Relaxed structures from a DFT study of Be on In's site at the In core of the 30° Shockley partial in InP (F-43m)

They can include metastable forms and reference structures, such as a clean host or a free molecule. Learned potentials proposed many of the starting structures, and made any amorphous part.

The defect in the dipole's cell (BeIn287P288, net moment 1 μB), relaxed in r2SCAN:
576
Lattice="22.3452 -20.4671 0.9988 21.172 20.4671 -0.9253 0 0 16.707" pbc="T T T"
P 13.005 9.791 -0.405
P 27.518 9.77 -0.255
In 15.434 10.634 -0.275
In 29.925 10.606 -0.323
P 15.464 13.198 -0.251
P 17.897 6.39 -0.227
P 25.151 6.372 -0.191
In 20.318 7.227 -0.191
In 27.561 7.213 -0.247
P 20.286 9.783 -0.208
In 22.702 10.626 -0.203
P 22.7 13.184 -0.165
In 17.89 14.045 -0.174
In 25.108 14.031 -0.199
P 22.838 2.972 -0.099
In 25.255 3.819 -0.113
P 17.96 16.604 -0.082
P 25.129 16.588 -0.116
In 20.386 17.47 -0.058
In 15.861 0.441 0.036
In 22.953 0.419 0.031
P 13.523 -0.483 0.141
In 28.001 -2.977 0.238
In 13.549 -3.04 0.295
P 30.527 -7.226 0.394
P 32.963 -3.736 0.374
In 11.178 -6.578 0.487
In 32.945 -6.32 0.486
P 11.227 -4.06 0.496
P 8.743 -7.311 0.626
In 6.348 -3.014 0.738
In 35.396 -2.924 0.842
P 6.392 -0.448 0.873
In 4.058 0.466 0.993
P 42.952 -0.438 1.099
In 40.559 0.432 1.164
P 4.403 3.002 1.244
P 35.609 -0.374 1.265
In 6.857 3.831 1.305
P 6.92 6.389 1.421
P 9.976 -0.642 1.632
In 35.85 3.907 1.552
P 35.961 6.451 1.567
In 9.358 7.206 1.617
P 11.893 2.92 1.718
P 31.143 9.776 1.748
In 11.794 10.673 1.664
In 14.305 3.826 1.845
P 14.245 6.384 1.764
P 28.77 6.386 1.831
In 31.187 7.213 1.774
P 16.653 9.79 1.823
In 26.317 10.621 1.84
P 21.529 6.377 1.905
In 16.671 7.23 1.852
In 23.943 7.221 1.896
P 23.906 9.778 1.883
In 19.076 10.633 1.88
P 19.091 13.193 1.917
P 26.307 13.179 1.875
In 21.508 14.043 1.934
P 19.192 2.977 1.956
P 26.484 2.982 1.979
P 33.413 3.287 1.961
In 21.608 3.822 1.972
In 28.904 3.831 1.953
P 21.564 16.602 2.026
In 23.977 17.467 1.999
P 24.194 -0.434 2.117
P 31.313 -0.425 2.055
In 12.245 0.408 2.143
In 19.352 0.427 2.136
In 26.594 0.432 2.087
In 21.931 -16.615 2.246
P 16.95 -0.428 2.186
In 33.515 0.784 2.165
P 19.523 -17.478 2.293
P 22.003 -14.058 2.334
In 24.419 -13.208 2.34
In 21.997 -6.388 2.341
P 21.937 -3.832 2.266
In 17.103 -2.983 2.301
In 24.351 -2.984 2.275
In 17.189 -13.19 2.399
P 17.198 -10.637 2.427
P 24.446 -10.647 2.372
In 19.605 -9.791 2.377
In 26.866 -9.801 2.418
P 19.585 -7.235 2.359
P 26.861 -7.239 2.387
In 14.75 -6.412 2.45
P 14.71 -3.853 2.41
P 29.244 -3.823 2.361
In 31.664 -2.945 2.413
In 29.282 -6.385 2.462
In 9.964 -3.109 2.478
P 31.726 -10.684 2.562
In 12.37 -9.836 2.574
P 12.357 -7.282 2.611
P 34.161 -7.217 2.601
In 7.538 -6.449 2.717
In 36.594 -6.39 2.823
P 7.561 -3.894 2.776
In 7.824 0.426 2.803
P 36.647 -3.824 2.912
In 39.098 -3.004 3.011
P 2.969 -0.439 3.1
P 39.345 -0.453 3.23
In 0.58 0.437 3.159
In 36.974 0.43 3.321
P 8.134 2.927 3.377
P 37.096 2.99 3.567
In 10.592 3.724 3.746
P 10.584 6.309 3.728
In 34.681 7.195 3.668
Be 32.346 4.004 3.82
P 32.338 6.206 3.793
In 13.001 7.214 3.834
P 13.005 9.788 3.773
In 29.937 10.638 3.831
In 27.566 7.231 3.919
P 27.528 9.789 3.919
In 15.43 10.642 3.9
P 15.452 13.209 3.923
P 15.53 2.971 3.971
P 30.293 3.108 3.965
In 17.959 3.819 4.029
In 25.237 3.822 4.042
P 17.89 6.377 3.952
P 25.157 6.379 3.98
In 20.312 7.222 3.988
P 20.288 9.781 3.969
In 22.704 10.631 3.975
P 22.716 13.192 4.012
In 17.88 14.045 4.006
In 25.127 14.047 3.977
In 30.143 0.546 4.126
P 22.829 2.973 4.067
P 17.939 16.604 4.105
P 25.19 16.611 4.059
In 20.362 17.465 4.122
P 20.588 -0.437 4.21
P 27.785 -0.407 4.206
In 15.663 0.425 4.237
In 22.983 0.422 4.193
P 23.123 -17.472 4.334
In 25.546 -16.613 4.34
In 20.72 -2.991 4.348
In 18.317 -16.614 4.39
P 25.626 -14.055 4.433
In 20.795 -13.202 4.428
P 23.217 -7.232 4.436
In 18.368 -6.405 4.449
P 18.318 -3.847 4.381
P 25.588 -3.824 4.381
In 28.009 -2.956 4.423
P 13.223 -0.438 4.369
P 18.388 -14.055 4.471
In 28.051 -13.21 4.501
P 20.815 -10.642 4.462
P 28.089 -10.647 4.518
In 15.973 -9.829 4.526
In 23.229 -9.792 4.457
P 15.967 -7.269 4.519
In 25.636 -6.383 4.464
In 13.476 -2.99 4.476
P 13.578 -10.711 4.622
In 30.516 -9.797 4.631
P 30.529 -7.223 4.57
P 32.98 -3.741 4.553
In 11.115 -6.368 4.671
In 32.95 -6.326 4.664
P 11.059 -3.774 4.688
P 8.737 -7.272 4.796
In 6.436 -3.006 4.907
In 35.429 -2.961 5.005
P 6.736 -0.444 4.997
In 4.29 0.425 5.136
P 42.868 -0.441 5.286
In 33.532 0.773 5.3
P 35.752 -0.428 5.412
In 40.48 0.438 5.36
P 4.441 2.981 5.411
In 6.881 3.815 5.463
P 33.414 3.27 5.602
In 35.865 3.907 5.64
P 6.931 6.378 5.584
P 35.966 6.451 5.733
In 9.363 7.205 5.786
In 31.182 7.22 5.827
In 11.795 10.673 5.841
P 11.842 2.886 5.926
P 14.231 6.361 5.946
P 31.14 9.781 5.893
In 14.276 3.795 6.034
In 28.885 3.837 5.974
P 28.768 6.393 5.999
In 16.659 7.219 6.027
P 16.648 9.782 5.995
In 26.316 10.615 6.015
P 19.199 2.977 6.129
P 26.47 2.984 6.12
In 21.614 3.822 6.146
P 21.531 6.377 6.08
In 23.945 7.219 6.067
P 23.905 9.775 6.06
In 19.073 10.628 6.054
P 19.093 13.188 6.088
P 26.3 13.171 6.058
In 21.51 14.044 6.105
P 31.444 -0.377 6.193
P 21.57 16.604 6.19
In 23.982 17.476 6.156
P 16.972 -0.437 6.282
P 24.164 -0.438 6.303
In 19.368 0.426 6.27
In 26.553 0.434 6.273
In 21.914 -16.613 6.428
P 21.932 -3.834 6.449
P 19.501 -17.475 6.472
P 21.996 -14.055 6.511
In 24.411 -13.198 6.519
P 24.445 -10.639 6.548
P 19.582 -7.235 6.542
In 21.994 -6.39 6.52
P 14.711 -3.863 6.534
P 29.264 -3.806 6.536
In 17.102 -2.991 6.455
In 24.346 -2.987 6.453
In 17.192 -13.188 6.569
P 17.198 -10.635 6.61
In 19.605 -9.791 6.554
In 26.867 -9.794 6.597
P 26.868 -7.231 6.563
In 14.756 -6.42 6.603
In 29.291 -6.372 6.639
In 31.686 -2.909 6.582
In 12.105 0.4 6.565
P 31.728 -10.686 6.736
In 12.37 -9.842 6.694
P 12.36 -7.289 6.696
P 34.16 -7.219 6.78
In 7.532 -6.464 6.905
In 9.928 -3.108 6.917
In 36.59 -6.388 7.008
P 7.529 -3.914 6.998
P 36.634 -3.823 7.11
In 39.079 -2.988 7.197
P 2.996 -0.428 7.187
In 7.681 0.442 7.231
In 0.599 0.437 7.273
P 39.266 -0.431 7.435
In 36.873 0.473 7.57
P 8.088 2.963 7.581
P 9.932 -0.633 7.742
P 37.037 3.023 7.724
In 34.755 7.279 7.835
In 10.56 3.743 7.943
In 32.38 3.892 7.865
P 10.575 6.323 7.907
P 32.353 6.448 7.948
P 13.005 9.791 7.949
In 12.997 7.217 8.012
In 29.925 10.605 7.992
P 15.56 2.976 8.144
P 30.007 3.012 8.119
P 17.897 6.39 8.127
In 27.561 7.212 8.092
P 20.286 9.784 8.147
P 27.519 9.769 8.095
In 15.433 10.638 8.075
P 15.461 13.203 8.097
In 30.169 0.475 8.24
P 22.836 2.972 8.242
In 17.975 3.837 8.2
In 25.251 3.819 8.207
P 25.152 6.373 8.158
In 20.318 7.227 8.163
In 22.702 10.626 8.152
P 22.699 13.184 8.19
In 17.888 14.047 8.177
In 25.107 14.031 8.155
P 25.129 16.588 8.239
P 17.957 16.606 8.268
In 20.382 17.473 8.293
P 20.545 -0.429 8.395
P 27.785 -0.433 8.351
In 15.862 0.441 8.389
In 22.951 0.419 8.379
P 23.129 -17.474 8.5
In 25.554 -16.616 8.499
In 20.706 -2.982 8.524
P 13.524 -0.483 8.494
In 18.283 -16.616 8.562
P 18.38 -14.058 8.647
P 25.628 -14.058 8.598
In 20.788 -13.207 8.606
P 20.813 -10.648 8.638
In 23.226 -9.799 8.635
P 23.214 -7.241 8.612
In 18.363 -6.389 8.628
In 25.632 -6.394 8.639
P 18.299 -3.831 8.559
P 25.578 -3.837 8.555
In 13.55 -3.04 8.646
In 27.996 -2.976 8.595
In 28.057 -13.223 8.667
P 28.089 -10.657 8.691
In 15.981 -9.796 8.703
P 15.956 -7.238 8.7
P 30.527 -7.228 8.746
P 32.975 -3.743 8.73
P 13.573 -10.63 8.797
In 30.515 -9.803 8.805
In 11.178 -6.578 8.835
In 32.946 -6.324 8.84
P 11.228 -4.06 8.847
P 8.744 -7.312 8.966
In 6.348 -3.014 9.092
In 35.413 -2.923 9.199
P 6.391 -0.448 9.227
In 4.056 0.466 9.346
P 42.936 -0.434 9.443
In 40.537 0.431 9.502
P 35.605 -0.39 9.615
P 4.401 3.001 9.6
In 6.854 3.83 9.66
P 6.919 6.388 9.775
In 35.906 3.89 9.866
P 35.964 6.439 9.909
P 9.976 -0.643 9.986
P 33.501 3.131 10.005
In 9.357 7.204 9.971
In 31.157 7.271 10.047
In 11.793 10.672 10.019
P 11.895 2.92 10.072
P 14.245 6.384 10.118
P 31.136 9.819 10.082
In 14.306 3.826 10.2
In 28.84 3.827 10.238
P 28.768 6.385 10.182
In 16.671 7.232 10.205
In 23.946 7.219 10.248
P 16.652 9.792 10.175
P 23.909 9.777 10.236
In 19.075 10.635 10.233
In 26.32 10.62 10.191
P 26.308 13.177 10.227
P 31.265 -0.453 10.348
P 19.197 2.979 10.308
P 26.44 2.97 10.314
In 21.615 3.821 10.322
P 21.531 6.377 10.258
P 19.089 13.195 10.27
In 21.506 14.045 10.287
In 26.581 0.418 10.434
P 21.561 16.605 10.378
In 23.974 17.468 10.352
P 16.954 -0.425 10.539
P 24.181 -0.441 10.468
In 12.245 0.407 10.497
In 19.356 0.429 10.49
P 19.496 -17.477 10.633
In 21.911 -16.62 10.595
P 21.93 -3.836 10.618
In 24.343 -2.991 10.626
P 21.996 -14.062 10.685
In 17.193 -13.192 10.748
In 24.413 -13.213 10.693
P 24.44 -10.654 10.725
In 19.607 -9.793 10.728
P 19.583 -7.237 10.711
P 26.854 -7.25 10.739
In 21.994 -6.392 10.693
P 29.231 -3.841 10.714
In 17.105 -2.979 10.653
In 33.504 0.677 10.682
P 17.2 -10.638 10.779
In 26.861 -9.809 10.771
In 14.753 -6.406 10.801
In 29.275 -6.398 10.815
P 14.711 -3.848 10.762
In 9.964 -3.11 10.83
In 31.649 -2.951 10.753
P 31.725 -10.686 10.915
In 12.376 -9.824 10.918
P 12.358 -7.272 10.962
P 34.161 -7.219 10.955
In 7.542 -6.455 11.064
P 7.562 -3.899 11.127
In 36.595 -6.397 11.178
In 7.823 0.424 11.157
P 36.654 -3.836 11.268
In 39.101 -3.005 11.366
P 2.961 -0.438 11.451
In 0.569 0.437 11.506
P 39.359 -0.456 11.582
In 36.971 0.384 11.686
P 8.133 2.926 11.731
P 37.08 2.964 11.92
In 34.773 7.267 12.017
In 10.592 3.723 12.099
P 10.583 6.309 12.082
P 32.348 6.505 12.149
P 13.004 9.788 12.127
In 32.383 3.977 12.164
In 13.001 7.214 12.188
In 29.934 10.643 12.186
P 15.534 2.972 12.325
P 30.039 2.965 12.322
P 17.891 6.377 12.305
P 25.159 6.377 12.336
In 20.313 7.222 12.341
In 27.567 7.23 12.274
P 20.289 9.782 12.322
P 27.529 9.787 12.273
In 15.43 10.64 12.255
In 22.706 10.631 12.328
P 15.452 13.205 12.281
In 25.128 14.047 12.33
P 22.829 2.971 12.423
In 17.965 3.819 12.382
In 25.235 3.821 12.399
P 22.716 13.192 12.364
In 17.879 14.044 12.361
P 25.189 16.611 12.411
In 30.125 0.39 12.479
P 17.938 16.603 12.462
In 20.36 17.466 12.477
P 27.738 -0.453 12.561
P 20.592 -0.434 12.566
In 15.666 0.426 12.591
In 22.989 0.42 12.552
P 23.109 -17.472 12.684
In 18.301 -16.625 12.744
In 25.535 -16.615 12.692
P 18.321 -3.839 12.735
P 25.564 -3.848 12.734
In 20.723 -2.987 12.702
P 13.225 -0.436 12.723
P 18.383 -14.063 12.824
P 25.622 -14.058 12.786
In 20.79 -13.209 12.781
P 20.81 -10.649 12.815
In 23.223 -9.801 12.81
P 23.206 -7.244 12.79
In 18.378 -6.394 12.803
In 25.625 -6.403 12.817
In 13.478 -2.988 12.829
In 27.982 -2.995 12.776
In 28.048 -13.212 12.854
P 28.087 -10.649 12.871
In 16 -9.8 12.879
P 15.976 -7.247 12.872
P 30.53 -7.225 12.923
P 32.986 -3.731 12.9
P 13.602 -10.656 12.975
In 30.515 -9.799 12.984
In 11.117 -6.365 13.024
In 32.949 -6.315 13.014
P 11.06 -3.771 13.042
P 8.737 -7.268 13.15
In 6.437 -3.011 13.259
P 6.732 -0.447 13.35
In 35.451 -2.967 13.368
In 4.286 0.424 13.486
In 33.593 0.671 13.492
P 42.872 -0.441 13.641
In 40.483 0.435 13.717
P 35.835 -0.467 13.822
P 4.438 2.98 13.761
In 6.878 3.814 13.815
P 6.93 6.377 13.937
In 35.939 3.898 14.035
P 35.975 6.446 14.095
In 9.362 7.205 14.139
In 11.793 10.676 14.194
P 11.843 2.886 14.279
P 33.554 3.109 14.258
P 14.231 6.361 14.299
In 31.152 7.277 14.268
P 16.649 9.781 14.35
P 31.134 9.824 14.269
In 14.277 3.795 14.387
In 28.838 3.828 14.401
P 21.533 6.376 14.434
P 28.764 6.386 14.359
In 16.659 7.218 14.38
In 23.947 7.217 14.424
P 23.907 9.774 14.413
In 19.073 10.627 14.408
In 26.318 10.615 14.371
P 19.093 13.187 14.442
P 26.301 13.171 14.411
P 19.203 2.979 14.485
P 26.438 2.97 14.496
In 21.62 3.821 14.507
In 21.51 14.043 14.457
P 21.571 16.603 14.543
In 23.983 17.475 14.509
P 16.974 -0.435 14.637
P 31.48 -0.379 14.556
In 19.37 0.428 14.626
In 26.563 0.418 14.644
P 24.168 -0.442 14.667
P 19.487 -17.475 14.833
In 21.902 -16.615 14.783
P 21.929 -3.836 14.805
In 17.104 -2.988 14.81
In 24.342 -2.992 14.809
P 21.993 -14.058 14.865
In 17.202 -13.188 14.927
In 24.408 -13.201 14.872
P 24.442 -10.643 14.902
In 19.609 -9.791 14.91
P 19.582 -7.235 14.897
P 26.864 -7.238 14.916
In 21.994 -6.392 14.876
P 14.712 -3.857 14.889
P 29.258 -3.818 14.885
In 31.676 -2.904 14.922
In 12.104 0.4 14.918
P 17.202 -10.634 14.965
In 26.865 -9.799 14.951
In 14.758 -6.414 14.959
In 29.288 -6.38 14.99
P 31.727 -10.686 15.09
In 12.376 -9.83 15.057
P 12.361 -7.279 15.052
P 34.158 -7.215 15.133
In 7.535 -6.469 15.264
In 9.928 -3.109 15.271
In 36.591 -6.396 15.37
P 7.53 -3.917 15.352
P 36.639 -3.835 15.479
P 2.998 -0.428 15.542
In 39.08 -2.988 15.556
In 0.602 0.437 15.629
In 7.679 0.442 15.583
P 39.301 -0.435 15.811
In 36.917 0.479 15.932
P 8.088 2.962 15.932
P 9.932 -0.633 16.095
P 37.055 3.025 16.143
In 34.758 7.28 16.199
In 10.56 3.743 16.295
P 10.574 6.323 16.261
P 32.359 6.444 16.333
In 32.399 3.887 16.411
In 12.997 7.217 16.364
P 15.559 2.976 16.497
P 30.019 3.007 16.507
In 30.209 0.469 16.599
In 17.975 3.837 16.553
P 27.816 -0.432 16.722
In 25.555 -16.616 16.85
P 20.546 -0.428 16.751
P 23.131 -17.474 16.85
In 18.297 -16.613 16.945
P 18.299 -3.83 16.915
P 25.582 -3.835 16.91
In 20.707 -2.981 16.88
P 18.385 -14.055 17.008
P 25.629 -14.058 16.952
In 20.793 -13.205 16.963
In 28.057 -13.222 17.021
P 28.09 -10.656 17.046
P 20.816 -10.646 16.995
In 23.229 -9.796 16.99
P 23.216 -7.238 16.967
In 18.364 -6.388 16.983
In 25.634 -6.392 16.993
In 15.982 -9.795 17.058
P 15.957 -7.237 17.054
P 13.574 -10.629 17.155
In 30.515 -9.801 17.16
